Relaxed structures: P4/nmm LaOF(100) on Pm-3m BaSnO3(110)

1 cell of LaOF(100) on 1 of BaSnO3(110), with [010] along [001]; the film is strained by +1.6% and +0.6% in the plane and −0.8% along its normal. The learned potential PET-MAD placed the film on the substrate, for up to three pairs of terminations. DFT then relaxed up to 6 Å on each side of the interface, with the rest of the substrate held and the rest of the film rigid, and the same atoms of each slab alone.

The interface (7 Ba, 9 F, 9 La, 30 O and 7 Sn atoms), relaxed in r2SCAN+rVV10:
62
Lattice="4.1233 0 0 0 5.8312 0 0 0 50.4" pbc="T T F"
O 2.063 4.471 6.823
Ba 0.001 5.684 7.831
O 0.001 2.621 7.975
Sn 2.063 2.974 8.072
O 2.062 1.304 9.27
O 2.058 4.23 9.643
O 4.123 0.017 10.902
Sn 2.061 5.826 10.906
Ba 4.121 2.889 10.953
O 2.062 1.458 12.375
O 2.062 4.373 12.375
Ba 0 0 13.833
O 0 2.916 13.833
Sn 2.062 2.916 13.833
O 2.062 1.458 15.29
O 2.062 4.373 15.29
O 0 0 16.748
Sn 2.062 0 16.748
Ba 0 2.916 16.748
O 2.062 1.458 18.206
O 2.062 4.373 18.206
Ba 0 0 19.664
O 0 2.916 19.664
Sn 2.062 2.916 19.664
O 2.062 1.458 21.122
O 2.062 4.373 21.122
Sn 2.062 0.001 22.583
Ba 4.123 2.911 22.565
O 0 5.823 22.593
O 2.062 1.47 24.008
O 2.062 4.391 24.049
O 0 2.91 25.483
Sn 2.062 2.915 25.474
Ba 0 5.807 25.552
O 2.063 1.473 26.936
O 2.061 4.287 27.039
La 0 2.744 28.017
O 0.001 0.928 29.35
F 2.063 2.813 29.413
La 2.062 5.628 29.481
F 0.001 4.212 29.977
O 2.063 0.842 31.542
La 0.001 2.2 31.651
F 2.062 3.7 31.889
O 0.002 0.889 33.628
F 0 3.824 33.629
La 2.062 5.482 33.627
O 2.062 0.912 35.642
La 0.001 2.151 35.642
F 2.063 3.809 35.64
O 0.002 0.889 37.654
F 0 3.824 37.655
La 2.062 5.482 37.654
La 0 2.167 39.632
O 2.062 0.926 39.672
F 2.063 3.828 39.676
O 0.001 0.947 41.698
F 0.003 3.841 41.684
La 2.062 5.523 41.773
O 2.06 1.107 43.644
La 0 2.22 43.58
F 2.064 3.852 43.624

The strained slab of P4/nmm LaOF(100) alone (9 F, 9 La and 9 O atoms), relaxed in r2SCAN+rVV10:
27
Lattice="4.1233 0 0 0 5.8312 0 0 0 30.24" pbc="T T F"
O 2.065 1.095 7.117
La 0.003 2.214 7.225
F 2.065 3.82 7.162
La 2.065 5.509 8.993
O 0.003 0.923 9.073
F 0.003 3.832 9.098
O 2.065 0.93 11.093
La 0.003 2.171 11.128
F 2.065 3.828 11.092
O 0.004 0.88 13.105
F 0.002 3.815 13.106
La 2.064 5.473 13.105
O 2.064 0.903 15.12
La 0.003 2.142 15.119
F 2.065 3.8 15.118
O 0.004 0.88 17.132
F 0.002 3.815 17.133
La 2.064 5.473 17.131
O 2.064 0.917 19.149
La 0.002 2.159 19.11
F 2.065 3.819 19.153
O 0.003 0.938 21.176
F 0.005 3.833 21.162
La 2.064 5.514 21.251
O 2.062 1.098 23.122
La 0.002 2.211 23.058
F 2.066 3.843 23.102
